Relaxed structures from a DFT study of a free-standing 1.5 nm diameter [110] nanowire of PtAl (P213); 84 atoms per repeat

They can include metastable forms, forms that only their symmetry keeps from distorting, and reference structures, such as a clean host or a free molecule. Many lattices were held, and may come from another functional.

A wire (42 Al and 42 Pt atoms), relaxed in PBEsol:
84
Lattice="6.8977 0 0 0 25.5 0 0 -12.75 22.0836" pbc="T F F"
Al 6.246 4.756 4.628
Al 2.943 8.075 4.648
Pt 1.655 3.725 4.739
Pt 5.261 7.033 4.66
Al 3.518 5.324 5.285
Al 0.061 8.801 5.327
Al 0.007 1.988 5.529
Pt 4.6 3.05 5.533
Pt 1.154 6.497 5.466
Pt 4.586 9.697 5.644
Al 2.362 9.846 6.843
Al 2.394 2.924 6.929
Pt 0.005 10.762 6.949
Pt 3.463 0.774 7.012
Al 5.849 6.399 6.986
Pt 6.87 4.064 7.088
Pt 3.431 7.375 7.087
Pt 0.66 1.264 7.865
Al 5.197 2.229 7.868
Pt 4.104 4.674 7.897
Al 1.732 5.713 7.872
Pt 0.681 8.071 7.909
Al 5.194 9.13 7.933
Pt 4.085 11.433 7.866
Al 1.746 12.405 7.868
Al 2.819 1.09 9.319
Al 6.201 11.568 9.261
Pt 1.736 3.592 9.366
Al 6.221 4.684 9.437
Pt 5.159 7.023 9.422
Al 2.794 8.084 9.445
Pt 1.69 10.351 9.412
Pt 5.233 0.269 9.466
Al 3.433 12.258 10.173
Pt 1.034 13.042 10.231
Al 6.87 1.956 10.254
Pt 4.473 2.997 10.264
Al 3.42 5.323 10.312
Pt 1.063 6.358 10.312
Al 6.859 8.706 10.311
Pt 4.522 9.845 10.324
Pt 0.982 -0.195 10.396
Al 5.904 13.237 11.574
Pt 3.384 0.531 11.712
Al 5.794 -0.428 11.79
Al 2.353 2.87 11.783
Pt 6.876 3.98 11.824
Al 5.814 6.365 11.842
Al 2.413 9.822 11.84
Pt 0.013 10.758 11.806
Pt 3.447 7.464 11.86
Al 1.842 12.591 12.506
Pt 4.233 11.755 12.59
Al 5.121 2.325 12.672
Pt 4.075 4.644 12.71
Al 1.72 5.697 12.705
Pt 0.65 8.075 12.713
Pt 0.719 1.189 12.817
Al 5.141 9.186 12.761
Pt 5.149 0.362 14.019
Al 2.837 1.143 14.153
Pt 1.7 3.568 14.191
Pt 1.754 10.634 14.182
Al 6.25 11.488 14.235
Al 6.205 4.631 14.257
Pt 5.175 6.998 14.255
Al 2.794 8.115 14.26
Al 3.557 12.164 14.975
Al 6.767 1.871 15.132
Al 3.436 5.327 15.118
Pt 1.083 6.335 15.078
Al 6.896 8.659 15.059
Pt 4.42 2.912 15.168
Pt 4.447 9.856 15.197
Pt 0.006 10.583 16.469
Al 2.275 3.079 16.644
Pt 6.824 3.978 16.581
Pt 3.418 7.48 16.693
Al 2.314 9.779 16.67
Al 5.778 6.315 16.777
Pt 4.014 4.664 17.394
Pt 0.673 7.949 17.426
Al 5.288 8.949 17.445
Al 1.722 5.638 17.496

A wire (42 Al and 42 Pt atoms, net moment 0.5 μB), relaxed in r2SCAN:
84
Lattice="6.8977 0 0 0 25.5 0 0 -12.75 22.0836" pbc="T F F"
Al 6.258 4.74 4.624
Pt 5.271 7.011 4.634
Pt 1.67 3.701 4.705
Al 2.957 8.064 4.651
Al 3.524 5.32 5.283
Al 0.058 8.788 5.338
Pt 1.168 6.493 5.439
Al 0.007 2.012 5.509
Pt 4.602 3.038 5.5
Pt 4.589 9.702 5.621
Al 2.373 9.857 6.841
Al 2.394 2.913 6.908
Pt 0.023 10.782 6.929
Pt 3.458 0.755 7.024
Al 5.847 6.401 6.973
Pt 6.877 4.08 7.089
Pt 3.43 7.391 7.097
Pt 0.648 1.262 7.827
Pt 4.094 11.469 7.846
Al 5.194 2.222 7.852
Pt 4.094 4.67 7.883
Al 1.735 5.719 7.873
Pt 0.667 8.069 7.901
Al 5.197 9.156 7.924
Al 1.754 12.403 7.876
Al 6.218 11.586 9.249
Al 2.807 1.097 9.323
Pt 1.739 3.579 9.371
Al 6.222 4.684 9.437
Pt 5.168 7.026 9.426
Al 2.8 8.088 9.45
Pt 1.705 10.349 9.428
Pt 5.219 0.248 9.463
Al 6.871 1.935 10.24
Al 3.429 12.277 10.154
Pt 1.029 13.092 10.215
Pt 4.489 2.995 10.261
Al 3.427 5.32 10.312
Pt 1.074 6.359 10.315
Al 6.867 8.711 10.313
Pt 4.541 9.867 10.324
Pt 0.978 -0.221 10.374
Al 5.911 13.243 11.574
Pt 3.385 0.525 11.713
Al 5.795 -0.426 11.789
Al 2.354 2.863 11.787
Pt 6.874 3.971 11.831
Al 2.424 9.825 11.847
Pt 0.016 10.768 11.811
Al 5.819 6.362 11.85
Pt 3.451 7.468 11.867
Al 1.847 12.587 12.472
Pt 4.229 11.798 12.586
Al 5.118 2.312 12.685
Pt 4.071 4.643 12.718
Al 1.718 5.689 12.715
Pt 0.649 8.081 12.724
Pt 0.712 1.172 12.818
Al 5.143 9.19 12.764
Pt 5.144 0.338 14.03
Al 2.838 1.135 14.145
Pt 1.699 3.549 14.207
Pt 1.753 10.652 14.182
Al 6.24 11.471 14.234
Al 6.204 4.626 14.271
Pt 5.172 6.998 14.272
Al 2.795 8.113 14.269
Al 3.554 12.185 14.969
Al 6.757 1.869 15.122
Al 3.438 5.321 15.143
Pt 1.09 6.334 15.086
Al 6.894 8.659 15.082
Pt 4.416 2.902 15.178
Pt 4.436 9.863 15.206
Pt 0.001 10.587 16.484
Pt 6.82 3.964 16.602
Al 2.271 3.086 16.657
Pt 3.407 7.487 16.721
Al 2.298 9.772 16.665
Al 5.77 6.304 16.792
Pt 3.983 4.67 17.433
Al 5.274 8.953 17.448
Al 1.698 5.637 17.507
Pt 0.646 7.946 17.459
